Relaxed structures from a DFT study of the bcc W(110) / 11 atomic planes of N-terminated rock-salt TiN(111) / bcc W(110) junction

They can include metastable forms and reference structures, such as a clean host or a free molecule. Learned potentials proposed many of the starting structures, and made any amorphous part.

The stack (N54Ti45W98), relaxed in r2SCAN under constraints:
197
Lattice="5.2312 0 0 -2.4564 13.4973 0 0 0 47" pbc="T T F"
W 3.801 0.675 6.5
W 0.939 2.025 6.5
W 3.309 3.374 6.5
W 0.448 4.724 6.5
W 2.818 6.074 6.5
W -0.043 7.424 6.5
W 2.327 8.773 6.5
W -0.534 10.123 6.5
W 1.836 11.473 6.5
W -1.026 12.822 6.5
W 0 0 8.746
W 2.37 1.35 8.746
W -0.491 2.699 8.746
W 1.879 4.049 8.746
W -0.983 5.399 8.746
W 1.387 6.749 8.746
W -1.474 8.098 8.746
W 0.896 9.448 8.746
W -1.965 10.798 8.746
W 0.405 12.148 8.746
W 3.81 0.678 10.984
W 0.94 2.036 10.985
W 3.292 3.394 10.985
W 0.423 4.743 10.987
W 2.796 6.083 10.996
W -0.054 7.426 11
W 2.328 8.769 10.996
W -0.521 10.115 10.99
W 1.853 11.466 10.99
W -1.012 12.821 10.99
W 2.375 1.357 13.226
W 4.683 2.715 13.197
W 1.798 4.059 13.226
W 4.172 5.412 13.248
W 0.94 9.465 13.247
W -1.893 10.801 13.223
W 0.49 12.144 13.215
W -2.389 13.496 13.226
W 1.341 6.765 13.264
W -1.474 8.12 13.264
W 0.107 4.566 15.5
W 2.659 6.061 15.498
W -0.049 7.541 15.513
W 2.48 9.014 15.519
W -0.189 10.493 15.522
W 2.434 11.978 15.542
W -0.193 1.522 15.565
W 2.589 3.072 15.575
W -0.127 13.476 15.562
N 0.806 2.953 16.746
N 3.506 4.523 16.743
N 3.328 1.418 16.781
N 0.863 6.042 16.773
N 3.432 7.534 16.796
N 0.766 9.018 16.808
N -1.874 10.482 16.817
N 0.755 11.941 16.82
N -1.821 13.426 16.806
Ti 1.609 1.467 18.039
Ti 4.258 2.972 18.013
Ti 1.664 4.482 18.013
Ti -0.94 5.989 18.041
Ti 1.683 7.503 18.065
Ti -0.934 9 18.085
Ti 1.683 10.484 18.092
Ti -0.921 11.97 18.078
Ti 1.728 13.456 18.067
N -0.142 1.479 19.216
N 2.507 2.98 19.199
N -0.088 4.48 19.199
N 2.54 5.985 19.211
N -0.071 7.484 19.228
N 2.548 8.982 19.247
N -0.018 13.478 19.234
N -0.06 10.481 19.257
N 2.573 11.979 19.252
Ti 3.392 4.488 20.449
Ti 3.342 1.489 20.46
Ti 0.756 2.994 20.451
Ti 0.794 5.985 20.453
Ti 3.416 7.483 20.463
Ti 0.806 8.973 20.471
Ti -1.805 10.475 20.472
Ti 0.828 11.979 20.473
Ti -1.759 13.481 20.47
N 1.598 1.48 21.676
N 4.241 2.981 21.667
N 1.648 4.481 21.666
N -0.951 5.982 21.672
N 1.672 7.484 21.687
N -0.936 8.984 21.699
N 1.691 10.481 21.705
N -0.908 11.979 21.701
N 1.73 13.477 21.69
Ti -0.144 1.477 22.886
Ti 2.493 2.973 22.876
Ti -0.103 4.473 22.874
Ti 2.526 5.976 22.877
Ti -0.075 7.479 22.897
Ti 2.555 8.983 22.917
Ti -0.047 10.486 22.919
Ti 2.589 11.985 22.916
Ti -0.005 13.481 22.905
N 3.352 1.481 24.101
N 0.759 2.979 24.091
N 3.39 4.477 24.088
N 0.785 5.974 24.095
N 3.408 7.475 24.107
N 0.801 8.977 24.122
N -1.798 10.477 24.128
N 0.841 11.977 24.125
N -1.746 13.479 24.115
Ti 1.61 1.478 25.322
Ti 4.254 2.979 25.32
Ti 1.654 4.484 25.321
Ti -0.957 5.985 25.322
Ti 1.664 7.474 25.33
Ti -0.944 8.973 25.341
Ti 1.69 10.47 25.344
Ti -0.905 11.965 25.341
Ti 1.74 13.469 25.331
N 2.508 2.979 26.54
N -0.091 4.476 26.537
N 2.532 5.975 26.548
N -0.13 1.479 26.558
N -0.081 7.474 26.567
N 2.539 8.973 26.584
N -0.063 10.478 26.594
N 2.576 11.978 26.592
N -0.006 13.479 26.575
Ti 3.355 1.501 27.724
Ti 0.772 2.986 27.714
Ti 3.397 4.472 27.701
Ti 0.781 5.956 27.709
Ti 3.396 7.455 27.73
Ti 0.788 8.969 27.754
Ti -1.814 10.476 27.783
Ti 0.825 11.985 27.778
Ti -1.756 13.491 27.751
N 4.217 0.042 29.008
N 1.675 1.529 28.985
N 4.326 3.012 28.973
N 1.721 4.47 28.977
N -0.923 5.935 28.986
N 1.641 7.422 28.999
N -1.02 8.915 29.023
N -0.948 12.011 29.046
N 1.573 10.438 29.052
W -0.018 1.481 30.231
W 2.505 11.884 30.213
W 0.055 13.441 30.231
W 2.648 2.977 30.254
W 0.033 4.461 30.273
W 2.59 5.94 30.274
W -0.114 7.412 30.281
W 2.409 8.894 30.296
W -0.258 10.389 30.288
W 4.114 5.471 32.544
W 1.298 6.817 32.528
W 3.714 8.173 32.53
W 0.88 9.525 32.548
W 5.124 0.084 32.563
W 2.203 1.442 32.57
W 4.561 2.793 32.578
W 1.714 4.135 32.568
W -1.98 10.879 32.569
W 0.363 12.223 32.597
W 3.695 0.761 34.809
W 0.829 2.115 34.803
W 3.196 3.47 34.804
W 0.34 4.82 34.802
W 2.722 6.166 34.796
W -0.126 7.509 34.793
W 2.254 8.851 34.798
W -0.606 10.192 34.807
W 1.756 11.543 34.807
W -1.123 12.901 34.809
W 5.135 0.087 37.047
W 2.274 1.437 37.047
W 4.644 2.787 37.047
W 1.782 4.137 37.047
W 4.152 5.486 37.047
W 1.291 6.836 37.047
W 3.661 8.186 37.047
W 0.8 9.535 37.047
W 3.17 10.885 37.047
W 0.308 12.235 37.047
W 3.704 0.762 39.293
W 0.843 2.112 39.293
W 3.213 3.462 39.293
W 0.352 4.811 39.293
W 2.722 6.161 39.293
W -0.14 7.511 39.293
W 2.23 8.861 39.293
W -0.631 10.21 39.293
W 1.739 11.56 39.293
W -1.122 12.91 39.293

The stack (N54Ti45W98), relaxed in r2SCAN under constraints:
197
Lattice="5.2312 0 0 -2.4564 13.4973 0 0 0 47" pbc="T T F"
W 3.801 0.675 6.5
W 0.939 2.025 6.5
W 3.309 3.374 6.5
W 0.448 4.724 6.5
W 2.818 6.074 6.5
W -0.043 7.424 6.5
W 2.327 8.773 6.5
W -0.534 10.123 6.5
W 1.836 11.473 6.5
W -1.026 12.822 6.5
W 0 0 8.746
W 2.37 1.35 8.746
W -0.491 2.699 8.746
W 1.879 4.049 8.746
W -0.983 5.399 8.746
W 1.387 6.749 8.746
W -1.474 8.098 8.746
W 0.896 9.448 8.746
W -1.965 10.798 8.746
W 0.405 12.148 8.746
W 3.816 0.658 10.985
W 0.939 2.018 10.98
W 3.301 3.375 10.978
W 0.434 4.727 10.987
W 2.799 6.083 10.988
W -0.059 7.435 10.992
W 2.323 8.78 11.001
W -0.526 10.121 11.005
W 1.854 11.462 10.999
W -1.004 12.803 10.989
W 2.418 1.338 13.184
W 4.726 2.699 13.221
W 1.812 4.056 13.222
W 4.167 5.407 13.207
W 1.314 6.745 13.224
W 0.48 12.142 13.25
W -2.375 13.492 13.215
W 3.708 8.08 13.255
W 0.89 9.429 13.271
W -1.923 10.787 13.272
W 2.235 5.602 15.539
W -0.377 7.086 15.525
W 2.178 8.564 15.523
W -0.528 10.033 15.516
W 1.989 11.514 15.501
W -0.678 13.014 15.501
W 4.516 1.024 15.55
W 2.071 2.565 15.557
W -0.439 4.101 15.556
N 1.071 1.113 16.797
N 3.788 2.652 16.838
N 1.229 10.053 16.847
N -1.431 11.551 16.825
N 1.172 13.067 16.797
N 1.257 4.146 16.857
N 3.923 5.623 16.861
N 1.317 7.089 16.858
N -1.331 8.564 16.855
Ti 4.631 1.107 18.238
Ti 2.053 2.617 18.249
Ti -0.501 10.066 18.245
Ti 2.118 11.567 18.234
Ti -0.477 13.081 18.224
Ti -0.529 4.111 18.256
Ti 2.108 5.599 18.257
Ti -0.499 7.084 18.255
Ti 2.117 8.57 18.251
N 2.887 1.083 19.363
N 0.306 2.585 19.378
N 2.951 4.088 19.392
N 0.358 5.59 19.4
N 2.987 7.089 19.401
N 0.376 8.587 19.396
N 2.994 10.084 19.387
N 0.385 11.582 19.374
N -2.213 13.08 19.363
Ti 1.151 1.079 20.575
Ti 3.793 2.579 20.583
Ti 1.2 4.08 20.591
Ti 3.836 5.582 20.596
Ti 1.236 7.083 20.598
Ti -1.37 8.582 20.596
Ti 1.257 10.082 20.589
Ti -1.346 11.582 20.578
Ti 1.287 13.077 20.573
N 4.643 1.078 21.825
N 2.051 2.578 21.829
N -0.544 4.081 21.834
N 2.089 5.584 21.839
N -0.513 7.086 21.841
N 2.115 8.585 21.84
N -0.487 10.083 21.835
N 2.144 11.579 21.829
N -0.451 13.076 21.824
Ti 2.9 1.074 23.041
Ti 0.307 2.581 23.045
Ti 2.942 4.087 23.05
Ti -2.193 13.072 23.043
Ti 0.345 5.59 23.061
Ti 2.974 7.092 23.069
Ti 0.371 8.589 23.068
Ti 3.002 10.083 23.062
Ti 0.403 11.577 23.054
N 1.17 1.074 24.237
N 3.801 2.573 24.237
N 1.197 4.074 24.244
N 1.309 13.073 24.244
N 3.823 5.578 24.256
N 1.22 7.079 24.268
N -1.377 8.578 24.27
N 1.261 10.076 24.266
N -1.33 11.574 24.256
Ti 4.672 1.072 25.461
Ti 2.068 2.579 25.46
Ti -0.543 4.078 25.465
Ti 2.076 5.566 25.472
Ti -0.528 7.067 25.481
Ti 2.108 8.563 25.482
Ti -0.485 10.06 25.477
Ti 2.162 11.564 25.467
Ti -0.424 13.068 25.461
N 2.925 1.073 26.687
N 0.323 2.57 26.688
N 2.944 4.071 26.7
N 0.333 5.57 26.718
N 2.954 7.071 26.732
N 0.355 8.574 26.739
N 2.998 10.072 26.734
N 0.417 11.572 26.717
N -2.168 13.07 26.701
Ti 3.806 2.563 27.849
Ti 1.186 1.075 27.86
Ti 1.191 4.051 27.86
Ti 3.809 5.557 27.884
Ti 1.204 7.069 27.91
Ti -1.394 8.575 27.937
Ti 1.244 10.08 27.921
Ti -1.333 11.585 27.89
Ti 1.319 13.086 27.872
N 4.744 1.096 29.115
N 2.131 2.553 29.121
N -0.52 4.021 29.131
N 2.043 5.51 29.145
N 2.196 11.628 29.144
N -0.356 13.116 29.124
N -0.612 7.006 29.173
N 2.001 8.541 29.197
N -0.502 10.124 29.184
W 2.969 9.975 30.345
W 3.071 1.066 30.403
W 0.441 2.543 30.416
W 2.986 4.023 30.417
W 0.279 5.492 30.425
W 2.803 6.978 30.441
W 0.176 8.48 30.407
W 0.502 11.555 30.379
W -2.043 13.068 30.374
W 4.919 0.838 32.717
W 2.076 2.178 32.704
W 4.48 3.515 32.678
W 1.666 4.864 32.668
W 4.08 6.219 32.673
W 1.241 7.572 32.692
W 3.606 8.922 32.714
W 0.713 10.268 32.734
W 3.01 11.627 32.696
W 0.097 12.987 32.717
W 1.187 0.159 34.942
W 3.556 1.514 34.944
W 0.702 2.863 34.941
W 3.084 4.208 34.935
W 0.235 5.55 34.933
W 2.614 6.893 34.94
W -0.248 8.235 34.947
W 2.112 9.588 34.946
W -0.765 10.946 34.948
W 1.598 12.303 34.947
W 5.005 0.827 37.186
W 2.144 2.177 37.186
W 4.514 3.526 37.186
W 1.653 4.876 37.186
W 4.023 6.226 37.186
W 1.161 7.576 37.186
W 3.531 8.925 37.186
W 0.67 10.275 37.186
W 3.04 11.625 37.186
W 0.179 12.975 37.186
W 1.205 0.152 39.432
W 3.575 1.502 39.432
W 0.713 2.852 39.432
W 3.083 4.201 39.432
W 0.222 5.551 39.432
W 2.592 6.901 39.432
W -0.269 8.251 39.432
W 2.101 9.6 39.432
W -0.761 10.95 39.432
W 1.609 12.3 39.432

The stack (N54Ti45W98), relaxed in r2SCAN under constraints:
197
Lattice="5.2312 0 0 -2.4564 13.4973 0 0 0 47" pbc="T T F"
W 3.801 0.675 6.5
W 0.939 2.025 6.5
W 3.309 3.374 6.5
W 0.448 4.724 6.5
W 2.818 6.074 6.5
W -0.043 7.424 6.5
W 2.327 8.773 6.5
W -0.534 10.123 6.5
W 1.836 11.473 6.5
W -1.026 12.822 6.5
W 0 0 8.746
W 2.37 1.35 8.746
W -0.491 2.699 8.746
W 1.879 4.049 8.746
W -0.983 5.399 8.746
W 1.387 6.749 8.746
W -1.474 8.098 8.746
W 0.896 9.448 8.746
W -1.965 10.798 8.746
W 0.405 12.148 8.746
W 3.82 0.663 10.989
W 0.956 2.019 10.99
W 3.32 3.372 10.984
W 0.451 4.73 10.984
W 2.804 6.088 10.986
W -0.065 7.438 10.987
W 2.307 8.779 10.995
W -0.543 10.121 11
W 1.839 11.464 10.996
W -1.011 12.81 10.99
W 2.459 1.337 13.214
W -0.418 2.688 13.223
W 1.89 4.048 13.228
W 4.195 5.406 13.196
W 1.31 6.749 13.226
W 3.685 8.103 13.246
W 0.452 12.155 13.248
W -2.38 13.491 13.223
W 0.852 9.455 13.263
W -1.962 10.81 13.264
W 4.39 1.154 15.538
W -0.39 7.239 15.503
W 2.165 8.736 15.497
W -0.543 10.216 15.512
W 1.985 11.689 15.518
W -0.687 13.168 15.52
W 1.825 2.649 15.559
W -0.704 4.188 15.56
W 2.08 5.745 15.581
N 0.299 5.616 16.742
N 3.008 7.191 16.738
N 2.714 1.116 16.818
N 0.135 2.601 16.804
N 2.823 4.086 16.78
N 0.366 8.712 16.77
N 2.937 10.204 16.793
N 0.272 11.69 16.805
N -2.37 13.154 16.814
Ti 1.11 4.135 18.035
Ti 3.758 5.638 18.007
Ti 1.167 7.146 18.001
Ti -1.435 8.65 18.03
Ti 1.04 1.143 18.069
Ti 3.686 2.628 18.061
Ti 1.189 10.164 18.055
Ti -1.425 11.665 18.075
Ti 1.189 13.151 18.083
N 4.534 1.145 19.243
N 1.94 2.647 19.228
N -0.642 4.146 19.212
N 2.007 5.648 19.197
N -0.585 7.146 19.195
N 2.046 8.649 19.204
N -0.564 10.147 19.219
N 2.055 11.645 19.236
N -0.554 13.145 19.246
Ti 2.789 1.148 20.469
Ti 0.198 2.65 20.466
Ti 2.842 4.155 20.459
Ti 0.256 5.658 20.453
Ti 2.893 7.153 20.455
Ti 0.3 8.65 20.459
Ti 2.925 10.147 20.467
Ti 0.314 11.638 20.474
Ti -2.297 13.14 20.471
N 1.057 1.142 21.692
N 3.692 2.644 21.683
N 1.1 4.145 21.673
N 3.741 5.645 21.666
N 1.149 7.143 21.665
N -1.447 8.64 21.671
N 1.181 10.14 21.683
N -1.424 11.64 21.692
N 1.202 13.14 21.696
Ti 4.555 1.141 22.886
Ti 1.958 2.643 22.879
Ti -0.639 4.142 22.871
Ti 1.997 5.64 22.868
Ti -0.596 7.134 22.868
Ti 2.035 8.629 22.873
Ti -0.565 10.126 22.884
Ti 2.068 11.626 22.889
Ti -0.533 13.132 22.889
N 2.81 1.134 24.1
N 0.209 2.638 24.097
N 2.844 4.141 24.094
N 0.25 5.642 24.095
N 2.89 7.141 24.097
N 0.296 8.637 24.103
N 2.93 10.133 24.106
N 0.33 11.63 24.107
N -2.274 13.129 24.105
Ti 1.069 1.136 25.342
Ti 3.693 2.636 25.337
Ti 1.093 4.138 25.335
Ti 3.73 5.639 25.338
Ti 1.141 7.139 25.346
Ti 1.22 13.133 25.35
Ti -1.446 8.638 25.355
Ti 1.195 10.136 25.36
Ti -1.405 11.632 25.358
N 4.553 1.133 26.543
N 1.943 2.632 26.536
N -0.658 4.131 26.534
N 1.983 5.631 26.539
N -0.601 7.132 26.551
N 2.05 8.633 26.564
N -0.539 10.132 26.567
N 2.092 11.63 26.56
N -0.519 13.13 26.551
Ti 2.811 1.146 27.685
Ti 0.198 2.635 27.68
Ti 2.825 4.121 27.676
Ti 0.234 5.61 27.676
Ti 2.886 7.103 27.683
Ti 0.308 8.611 27.695
Ti 2.956 10.131 27.709
Ti 0.357 11.644 27.699
Ti -2.258 13.146 27.69
N 1.028 1.151 29.079
N 3.613 2.627 29.076
N 1.011 4.093 29.073
N 3.681 5.572 29.077
N 1.153 7.068 29.096
N -1.363 8.608 29.136
N 1.304 10.149 29.134
N -1.327 11.662 29.107
N 1.243 13.16 29.087
W 2.749 1.151 30.411
W 0.076 2.63 30.408
W 2.699 4.116 30.393
W 0.147 5.618 30.377
W 2.872 7.154 30.377
W 0.428 8.694 30.386
W 3.155 10.199 30.435
W 0.48 11.699 30.432
W -2.234 13.179 30.418
W 4.03 0.278 32.664
W 1.21 1.626 32.681
W 3.603 2.961 32.712
W 0.748 4.299 32.727
W 3.102 5.651 32.711
W 0.186 7.008 32.715
W -0.397 9.711 32.716
W 1.981 11.062 32.682
W -0.846 12.418 32.662
W 2.496 8.369 32.75
W 2.595 0.926 34.934
W -0.255 2.272 34.943
W 2.118 3.624 34.946
W -0.748 4.979 34.947
W 1.101 9.049 34.949
W -1.766 10.4 34.945
W 0.607 11.741 34.934
W -2.244 13.082 34.929
W 1.616 6.331 34.956
W -1.254 7.689 34.954
W 4.022 0.258 37.188
W 1.16 1.608 37.188
W 3.53 2.958 37.188
W 0.669 4.307 37.188
W 3.039 5.657 37.188
W 0.178 7.007 37.188
W 2.548 8.356 37.188
W -0.313 9.706 37.188
W 2.057 11.056 37.188
W -0.805 12.406 37.188
W 2.591 0.933 39.434
W -0.27 2.283 39.434
W 2.1 3.632 39.434
W -0.761 4.982 39.434
W 1.609 6.332 39.434
W -1.253 7.682 39.434
W 1.117 9.031 39.434
W -1.744 10.381 39.434
W 0.626 11.731 39.434
W -2.235 13.08 39.434

The stack (N54Ti45W98), relaxed in r2SCAN under constraints:
197
Lattice="5.2312 0 0 -2.4564 13.4973 0 0 0 47" pbc="T T F"
W 3.801 0.675 6.5
W 0.939 2.025 6.5
W 3.309 3.374 6.5
W 0.448 4.724 6.5
W 2.818 6.074 6.5
W -0.043 7.424 6.5
W 2.327 8.773 6.5
W -0.534 10.123 6.5
W 1.836 11.473 6.5
W -1.026 12.822 6.5
W 0 0 8.746
W 2.37 1.35 8.746
W -0.491 2.699 8.746
W 1.879 4.049 8.746
W -0.983 5.399 8.746
W 1.387 6.749 8.746
W -1.474 8.098 8.746
W 0.896 9.448 8.746
W -1.965 10.798 8.746
W 0.405 12.148 8.746
W 3.808 0.674 11.005
W 0.957 2.015 11
W 3.331 3.356 10.989
W 0.464 4.706 10.985
W 2.819 6.066 10.981
W -0.051 7.424 10.978
W 2.313 8.776 10.987
W -0.554 10.132 10.988
W 1.819 11.484 10.991
W -1.031 12.83 11
W 1.961 4.045 13.219
W -0.93 5.387 13.184
W 1.381 6.747 13.217
W 3.694 8.104 13.225
W 0.815 9.457 13.207
W 3.191 10.795 13.221
W 2.408 1.338 13.272
W -0.418 2.694 13.253
W 0.351 12.13 13.253
W 2.763 13.478 13.271
W 3.793 0.575 15.516
W 1.078 2.054 15.502
W 3.631 3.554 15.498
W 1.124 5.059 15.547
W -1.143 9.64 15.54
W 1.482 11.125 15.524
W -1.19 12.604 15.522
W 3.911 6.597 15.558
W 1.408 8.136 15.556
N 0.314 0.594 16.849
N 2.884 2.091 16.828
N 0.252 3.604 16.801
N 2.917 5.145 16.796
N 0.401 6.687 16.836
N 3.105 8.185 16.856
N 0.545 9.663 16.861
N 3.174 11.13 16.858
N 0.529 12.604 16.856
Ti 3.812 0.61 18.242
Ti 1.198 2.109 18.233
Ti 3.831 3.62 18.221
Ti 1.249 5.141 18.235
Ti 3.903 6.652 18.247
Ti -1.257 12.61 18.248
Ti 1.323 8.148 18.254
Ti -1.269 9.637 18.256
Ti 1.357 11.123 18.252
N 2.074 0.628 19.386
N 4.696 2.126 19.375
N 2.096 3.623 19.366
N -0.493 5.122 19.365
N 2.157 6.623 19.378
N -0.427 8.126 19.39
N 2.212 9.629 19.398
N -0.389 11.128 19.399
N 2.231 12.627 19.393
Ti 0.334 0.626 20.595
Ti 2.962 2.127 20.584
Ti 0.363 3.622 20.58
Ti 3.004 5.121 20.582
Ti 0.416 6.622 20.588
Ti 3.055 8.121 20.596
Ti 0.459 9.623 20.599
Ti 3.089 11.124 20.601
Ti 0.484 12.624 20.601
N 3.826 0.63 21.835
N 1.225 2.126 21.833
N 3.858 3.62 21.83
N 1.262 5.116 21.829
N 3.9 6.614 21.832
N 1.307 8.117 21.836
N -1.289 9.621 21.84
N 1.343 11.124 21.84
N -1.259 12.627 21.838
Ti 2.09 0.627 23.048
Ti 4.721 2.123 23.047
Ti 2.122 3.619 23.042
Ti -0.477 5.116 23.041
Ti 2.155 6.613 23.041
Ti -0.441 8.114 23.042
Ti 2.194 9.62 23.044
Ti -0.403 11.126 23.047
Ti 2.232 12.627 23.048
N 3.044 8.116 24.249
N 0.445 9.619 24.249
N 0.35 0.627 24.26
N 2.985 2.123 24.259
N 0.387 3.617 24.256
N 3.017 5.113 24.253
N 0.415 6.613 24.25
N 3.081 11.123 24.253
N 0.487 12.625 24.257
Ti 3.84 0.622 25.507
Ti 1.249 2.121 25.508
Ti 3.881 3.616 25.505
Ti 1.278 5.116 25.494
Ti 3.903 6.616 25.488
Ti 1.298 8.115 25.488
Ti -1.303 9.616 25.49
Ti 1.333 11.119 25.493
Ti -1.26 12.618 25.501
N 2.105 0.621 26.724
N 4.747 2.119 26.723
N 2.147 3.616 26.713
N -0.462 5.115 26.703
N 2.155 6.612 26.695
N -0.455 8.111 26.69
N 2.175 9.611 26.691
N -0.417 11.114 26.699
N 2.23 12.616 26.711
Ti 3.031 5.133 27.846
Ti 0.413 6.629 27.841
Ti 3.03 8.117 27.837
Ti 0.425 9.603 27.833
Ti 3.064 11.092 27.835
Ti 0.485 12.587 27.842
Ti 0.364 0.602 27.854
Ti 3.013 2.122 27.868
Ti 0.414 3.633 27.856
N 1.298 5.148 29.24
N 3.857 6.635 29.233
N 1.213 8.109 29.231
N -1.389 9.576 29.228
N 1.283 11.054 29.233
N 3.927 0.598 29.293
N 1.36 2.139 29.288
N 3.959 3.651 29.26
N -1.244 12.552 29.254
W 0.49 0.683 30.542
W 0.299 9.599 30.549
W 2.98 11.103 30.533
W 0.477 12.643 30.531
W 3.213 2.188 30.591
W 0.534 3.688 30.587
W 3.05 5.166 30.573
W 0.345 6.635 30.567
W 2.904 8.114 30.565
W 2.027 3.045 32.837
W -0.798 4.401 32.817
W 1.622 5.758 32.819
W -1.197 7.106 32.837
W 2.539 0.352 32.906
W 4.88 1.694 32.871
W 1.194 8.441 32.868
W -1.662 9.78 32.883
W 0.691 11.133 32.865
W -2.228 12.49 32.873
W 1.147 1.034 35.105
W 3.511 2.384 35.101
W 0.654 3.725 35.091
W 3.034 5.067 35.085
W 0.186 6.408 35.09
W 2.567 7.754 35.099
W -0.291 9.106 35.102
W 2.073 10.462 35.104
W -0.794 11.814 35.113
W 1.567 13.171 35.109
W 2.596 0.343 37.345
W -0.265 1.693 37.345
W 2.105 3.043 37.345
W -0.756 4.393 37.345
W 1.614 5.742 37.345
W -1.248 7.092 37.345
W 1.122 8.442 37.345
W -1.739 9.792 37.345
W 0.631 11.141 37.345
W -2.23 12.491 37.345
W 1.166 1.018 39.591
W 3.536 2.368 39.591
W 0.674 3.718 39.591
W 3.044 5.068 39.591
W 0.183 6.417 39.591
W 2.553 7.767 39.591
W -0.308 9.117 39.591
W 2.062 10.466 39.591
W -0.799 11.816 39.591
W 1.57 13.166 39.591

The stack (N54Ti45W97), relaxed in r2SCAN under constraints:
196
Lattice="5.2312 0 0 -2.4564 13.4973 0 0 0 47" pbc="T T F"
W 3.801 0.675 6.5
W 0.939 2.025 6.5
W 3.309 3.374 6.5
W 0.448 4.724 6.5
W 2.818 6.074 6.5
W -0.043 7.424 6.5
W 2.327 8.773 6.5
W -0.534 10.123 6.5
W 1.836 11.473 6.5
W -1.026 12.822 6.5
W 0 0 8.746
W 2.37 1.35 8.746
W -0.491 2.699 8.746
W 1.879 4.049 8.746
W -0.983 5.399 8.746
W 1.387 6.749 8.746
W -1.474 8.098 8.746
W 0.896 9.448 8.746
W -1.965 10.798 8.746
W 0.405 12.148 8.746
W 3.807 0.671 10.988
W 0.927 2.035 10.996
W 3.307 3.37 11.011
W 0.435 4.731 10.989
W 2.805 6.071 10.989
W -0.045 7.419 10.986
W 2.337 8.764 10.982
W -0.517 10.116 10.98
W 1.851 11.475 10.99
W -1.017 12.831 10.993
W 2.347 1.352 13.218
W 1.781 4.059 13.23
W 4.184 5.407 13.234
W 1.364 6.762 13.244
W -1.45 8.111 13.236
W 0.956 9.451 13.212
W -1.886 10.784 13.198
W 0.479 12.142 13.226
W 0.016 0.008 13.27
W 4.699 2.703 13.26
W 2.61 3.08 15.547
W 0.129 4.599 15.51
W 2.727 6.097 15.461
W 0.014 7.558 15.488
W 2.553 9.052 15.491
W -0.077 10.502 15.491
W 2.55 11.995 15.525
W 2.493 0.104 15.561
N 3.425 1.507 16.744
N 0.9 3.057 16.742
N 3.539 4.538 16.705
N -1.664 13.441 16.737
N 0.949 6.075 16.753
N 3.51 7.565 16.765
N 0.858 9.028 16.783
N -1.746 10.481 16.797
N 0.87 11.957 16.759
Ti 4.311 0.057 17.872
Ti 1.631 1.53 17.85
Ti 4.393 2.957 17.853
Ti 1.761 4.543 17.991
Ti -0.839 6.015 17.992
Ti 1.783 7.535 18.03
Ti 1.793 10.524 18.04
Ti -0.799 11.994 17.978
Ti -0.833 9.021 18.059
N 2.534 0.016 19.14
N -0.068 1.509 19.143
N 2.6 3.015 19.13
N 0.005 4.507 19.142
N 2.647 6.032 19.19
N 0.027 7.505 19.191
N 2.648 9.018 19.203
N 0.051 10.51 19.21
N 2.676 12.027 19.162
Ti 0.787 0.013 20.396
Ti 3.418 1.521 20.378
Ti 0.843 3.021 20.384
Ti 3.508 4.515 20.387
Ti 0.889 6.02 20.416
Ti 3.513 7.515 20.425
Ti 0.912 9.01 20.425
Ti -1.694 10.504 20.424
Ti 0.938 12.009 20.415
N 4.285 0.014 21.604
N 1.695 1.509 21.591
N 4.333 3.007 21.597
N 1.744 4.506 21.603
N -0.854 6.01 21.625
N 1.773 7.515 21.645
N 1.797 10.516 21.645
N -0.805 12.016 21.623
N -0.833 9.012 21.651
Ti 2.558 0.016 22.811
Ti -0.04 1.506 22.79
Ti 2.589 3 22.8
Ti -0.012 4.497 22.818
Ti 2.628 6.002 22.827
Ti 0.025 7.505 22.848
Ti 0.052 10.52 22.848
Ti 2.692 12.02 22.834
Ti 2.648 9.019 22.859
N 0.816 0.011 24.038
N 3.455 1.508 24.027
N 0.857 3.003 24.024
N 3.486 4.501 24.031
N 0.879 6.002 24.041
N 3.503 7.507 24.058
N 0.901 9.008 24.067
N -1.693 10.509 24.064
N 0.95 12.009 24.053
Ti 4.302 0.005 25.263
Ti 1.713 1.506 25.257
Ti 4.354 3.006 25.255
Ti 1.749 4.515 25.256
Ti -0.863 6.007 25.271
Ti 1.758 7.499 25.281
Ti -0.837 8.999 25.284
Ti 1.797 10.497 25.285
Ti -0.794 11.995 25.274
N 2.566 0.008 26.495
N -0.025 1.507 26.479
N 2.611 3.003 26.472
N 0.005 4.499 26.481
N 2.625 5.999 26.499
N 0.014 7.499 26.517
N 2.64 9.005 26.528
N 0.044 10.506 26.528
N 2.691 12.007 26.515
Ti 0.874 3 27.64
Ti 3.487 4.486 27.644
Ti 0.822 0.026 27.659
Ti 3.474 1.513 27.651
Ti 0.874 5.98 27.66
Ti 3.492 7.492 27.682
Ti 0.885 9.001 27.707
Ti -1.705 10.511 27.717
Ti 0.939 12.016 27.691
N 4.366 0.054 28.927
N 1.797 1.542 28.91
N 4.429 3.006 28.911
N 1.795 4.469 28.921
N -0.867 5.95 28.933
N 1.698 7.443 28.953
N -0.952 8.954 28.985
N 1.726 10.512 28.987
N -0.786 12.064 28.956
W 2.672 0.003 30.169
W 0.114 1.502 30.181
W 2.747 2.992 30.206
W 0.088 4.469 30.212
W 2.621 5.946 30.217
W -0.087 7.423 30.229
W 2.45 8.914 30.24
W -0.067 10.41 30.17
W 2.724 11.939 30.16
W 4.999 0.003 32.5
W 2.112 1.357 32.517
W 4.49 2.7 32.511
W 1.654 4.037 32.489
W 4.064 5.379 32.469
W 1.25 6.734 32.466
W 3.654 8.087 32.48
W 0.803 9.442 32.502
W 3.155 10.786 32.532
W 0.241 12.142 32.514
W 3.617 0.676 34.743
W 0.751 2.031 34.741
W 3.123 3.383 34.742
W 0.272 4.73 34.737
W 2.655 6.073 34.732
W -0.195 7.415 34.734
W 2.18 8.756 34.743
W -0.687 10.103 34.746
W 1.667 11.461 34.746
W -1.204 12.819 34.749
W 5.063 -0.001 36.986
W 2.201 1.349 36.986
W 4.571 2.699 36.986
W 1.71 4.049 36.986
W 4.08 5.398 36.986
W 1.219 6.748 36.986
W 3.589 8.098 36.986
W 0.728 9.448 36.986
W 3.097 10.797 36.986
W 0.236 12.147 36.986
W 3.632 0.674 39.232
W 0.771 2.024 39.232
W 3.141 3.374 39.232
W 0.279 4.723 39.232
W 2.649 6.073 39.232
W -0.212 7.423 39.232
W 2.158 8.773 39.232
W -0.703 10.122 39.232
W 1.667 11.472 39.232
W -1.194 12.822 39.232
